Relaxed structures: Fm-3m NaBr(110) on C2/m BaBiO3(10-1)

2 cells of NaBr(110) on 1 of BaBiO3(10-1), with [001] along [010]; the film is strained by +4.1% and +3.9% in the plane and −2.6% along its normal. The learned potential PET-MAD placed the film on the substrate, for up to three pairs of terminations. DFT then relaxed up to 6 Å on each side of the interface, with the rest of the substrate held and the rest of the film rigid, and the same atoms of each slab alone.

The interface (16 Ba, 16 Bi, 18 Br, 18 Na and 48 O atoms), relaxed in r2SCAN+rVV10:
116
Lattice="6.1331 0 0 0 8.6556 0 0 0 56" pbc="T T F"
O 1.49 0.097 7.026
O 5.371 4.506 7.047
Bi 3.507 4.467 7.863
O 3.311 2.231 7.987
Ba 0.278 2.336 7.983
Ba 0.275 6.613 8.078
Bi 3.131 0.16 8.204
O 3.291 6.722 8.296
O 5.064 0.221 9.035
O 1.375 4.226 9.633
O 4.391 4.359 9.823
O 2.088 0.281 9.983
O 0.04 6.57 10.78
Ba 3.066 2.462 11.126
Bi 6.121 4.487 11.132
Ba 3.079 6.559 11.147
Bi 0.064 0.116 11.16
O 6.054 2.412 11.506
O 1.487 4.775 12.629
O 4.646 4.775 12.629
O 1.579 8.407 12.765
O 4.554 8.407 12.765
O 3.067 2.17 13.793
Bi 3.067 0.09 14.246
Bi 3.067 4.418 14.246
Ba 0 6.59 14.205
Ba 0 2.246 14.286
O 3.067 6.667 14.698
O 1.579 0.429 15.727
O 4.554 0.429 15.727
O 1.487 4.061 15.862
O 4.646 4.061 15.862
O 0 6.479 16.891
Bi 0 0.072 17.343
Ba 3.067 2.245 17.303
Bi 0 4.4 17.343
Ba 3.067 6.555 17.384
O 0 2.321 17.796
O 1.487 4.739 18.825
O 4.646 4.739 18.825
O 1.579 8.371 18.96
O 4.554 8.371 18.96
O 3.067 2.133 19.989
Bi 3.067 0.054 20.441
Bi 3.067 4.382 20.441
Ba 0 6.554 20.401
Ba 0 2.209 20.482
O 3.067 6.63 20.893
O 1.579 0.393 21.922
O 4.554 0.393 21.922
O 1.487 4.025 22.058
O 4.646 4.025 22.058
O 0 6.443 23.087
Bi 0 0.036 23.539
Ba 3.067 2.209 23.498
Bi 0 4.364 23.539
Ba 3.067 6.519 23.58
O 0 2.285 23.991
O 1.487 4.702 25.02
O 4.646 4.702 25.02
O 1.579 8.335 25.156
O 4.554 8.335 25.156
O 3.128 2.046 26.317
Bi 3.008 4.353 26.602
Bi 3.068 8.618 26.631
Ba 6.112 2.036 26.707
Ba 6.115 6.548 26.688
O 3.056 6.53 26.957
O 1.113 4.197 27.888
O 4.737 0.104 28.014
O 1.646 0.167 28.113
O 4.308 4.267 28.632
Ba 2.883 2.151 29.547
O 6.037 6.4 29.525
Ba 2.893 6.481 29.6
O 6.007 2.219 29.686
Bi 0.016 4.307 29.674
Bi 5.724 0.008 29.961
O 1.786 4.323 30.724
O 3.788 8.653 30.758
Br 5.098 4.402 32.595
Na 3.269 0.02 32.93
Na 2.111 4.348 32.902
Br 0.14 0.036 33.1
Br 2.715 2.228 34.816
Na 5.722 2.24 34.791
Br 2.705 6.484 34.824
Na 5.726 6.488 34.802
Na 2.614 0.029 36.833
Br 5.815 4.356 36.805
Br 5.698 0.032 36.879
Na 2.759 4.355 36.865
Br 2.689 2.193 38.879
Na 5.756 2.193 38.879
Br 2.689 6.521 38.879
Na 5.756 6.521 38.879
Na 2.689 0.029 40.906
Br 5.756 0.029 40.906
Na 2.689 4.357 40.906
Br 5.756 4.357 40.906
Br 2.689 2.193 42.934
Na 5.756 2.193 42.934
Br 2.689 6.521 42.934
Na 5.756 6.521 42.934
Na 2.685 0.031 44.934
Na 2.685 4.359 44.934
Br 5.757 0.027 44.972
Br 5.757 4.355 44.972
Br 2.69 2.195 46.976
Br 2.69 6.523 46.976
Na 5.764 2.195 47.093
Na 5.764 6.523 47.093
Na 2.695 0.032 48.816
Na 2.695 4.359 48.816
Br 5.76 0.029 49.026
Br 5.76 4.357 49.026

The strained slab of Fm-3m NaBr(110) alone (18 Br and 18 Na atoms), relaxed in r2SCAN+rVV10:
36
Lattice="6.1331 0 0 0 8.6556 0 0 0 30.24" pbc="T T F"
Br 5.784 0.021 7.001
Br 5.784 4.348 7.001
Na 2.716 0.025 7.207
Na 2.716 4.353 7.207
Na 5.783 2.186 8.933
Na 5.783 6.514 8.933
Br 2.715 2.189 9.05
Br 2.715 6.517 9.05
Na 2.716 0.025 11.089
Br 5.782 0.022 11.056
Br 5.782 4.35 11.056
Na 2.716 4.353 11.089
Br 2.716 2.187 13.092
Na 5.782 2.187 13.092
Br 2.716 6.515 13.092
Na 5.782 6.515 13.092
Na 2.716 0.023 15.119
Br 5.782 0.023 15.119
Na 2.716 4.351 15.119
Br 5.782 4.351 15.119
Br 2.716 2.187 17.147
Na 5.782 2.187 17.147
Br 2.716 6.515 17.147
Na 5.782 6.515 17.147
Na 2.711 0.025 19.147
Na 2.711 4.353 19.147
Br 5.784 0.021 19.186
Br 5.784 4.349 19.186
Br 2.717 2.189 21.189
Br 2.717 6.517 21.189
Na 5.791 2.189 21.306
Na 5.791 6.517 21.306
Na 2.721 0.025 23.03
Na 2.721 4.353 23.03
Br 5.787 0.023 23.239
Br 5.787 4.351 23.239

The interface (16 Ba, 16 Bi, 18 Br, 18 Na and 48 O atoms), relaxed in r2SCAN+rVV10:
116
Lattice="6.1331 0 0 0 8.6556 0 0 0 56" pbc="T T F"
O 1.368 4.57 6.997
O 4.737 4.576 6.99
Bi 3.058 0.149 8.094
Ba 6.117 2.633 8.084
Bi 3.056 4.475 8.074
Ba 6.12 6.391 8.143
O 3.075 2.362 8.178
O 3.054 6.538 8.586
O 1.523 0.304 9.473
O 4.564 0.287 9.509
O 1.545 4.189 9.802
O 4.594 4.196 9.803
O 0.002 6.518 10.813
Ba 3.062 2.281 11.08
Bi 6.129 0.086 11.175
Bi 0 4.454 11.244
Ba 3.065 6.551 11.225
O 6.13 2.384 11.583
O 1.487 4.775 12.69
O 4.646 4.775 12.69
O 1.579 8.407 12.826
O 4.554 8.407 12.826
O 3.067 2.17 13.855
Bi 3.067 0.09 14.307
Ba 0 2.246 14.348
Bi 3.067 4.418 14.307
Ba 0 6.59 14.266
O 3.067 6.667 14.759
O 1.579 0.429 15.788
O 4.554 0.429 15.788
O 1.487 4.061 15.923
O 4.646 4.061 15.923
O 0 6.479 16.953
Bi 0 0.072 17.405
Ba 3.067 2.245 17.364
Bi 0 4.4 17.405
Ba 3.067 6.555 17.445
O 0 2.321 17.857
O 1.487 4.739 18.886
O 4.646 4.739 18.886
O 1.579 8.371 19.021
O 4.554 8.371 19.021
O 3.067 2.133 20.05
Bi 3.067 0.054 20.502
Ba 0 2.209 20.543
Bi 3.067 4.382 20.502
Ba 0 6.554 20.462
O 3.067 6.63 20.954
O 1.579 0.393 21.983
O 4.554 0.393 21.983
O 1.487 4.025 22.119
O 4.646 4.025 22.119
O 0 6.443 23.148
Bi 0 0.036 23.6
Ba 3.067 2.209 23.559
Bi 0 4.364 23.6
Ba 3.067 6.519 23.641
O 0 2.285 24.052
O 1.487 4.702 25.081
O 4.646 4.702 25.081
O 1.579 8.335 25.217
O 4.554 8.335 25.217
O 2.98 2.067 26.329
Ba 6.125 6.535 26.649
Ba 6.125 2.157 26.746
Bi 3.059 8.65 26.663
Bi 2.991 4.376 26.769
O 3.074 6.582 27.074
O 1.112 4.247 28.047
O 4.625 0.332 28.061
O 1.519 0.185 28.154
O 4.257 4.147 28.826
O 5.934 6.577 29.273
Bi 6.078 8.644 29.724
O 0.134 2.124 29.844
Bi 6.074 4.344 29.792
Ba 3.059 6.744 29.833
Ba 3.002 1.894 29.876
O 4.457 0.004 30.896
O 1.377 8.401 31.11
Na 0.065 1.631 32.506
Na 0.376 6.856 32.792
Br 3.355 6.257 32.928
Br 3.146 2.341 32.953
Na 3.229 0.007 34.742
Br 0.171 4.378 34.661
Br 0.145 0.053 34.876
Na 3.226 4.327 34.957
Na 0.158 2.257 36.812
Na 0.134 6.476 36.823
Br 3.222 2.167 36.884
Br 3.202 6.538 36.871
Br 0.143 0.029 38.886
Na 3.209 0.029 38.886
Br 0.143 4.357 38.886
Na 3.209 4.357 38.886
Na 0.143 2.193 40.914
Br 3.209 2.193 40.914
Na 0.143 6.521 40.914
Br 3.209 6.521 40.914
Br 0.143 0.029 42.941
Na 3.209 0.029 42.941
Br 0.143 4.357 42.941
Na 3.209 4.357 42.941
Na 0.138 2.195 44.942
Na 0.138 6.522 44.942
Br 3.21 2.191 44.98
Br 3.21 6.519 44.98
Br 0.143 0.031 46.983
Br 0.143 4.359 46.983
Na 3.218 0.031 47.1
Na 3.218 4.359 47.1
Na 0.148 2.195 48.824
Na 0.148 6.523 48.824
Br 3.213 2.192 49.033
Br 3.213 6.52 49.033
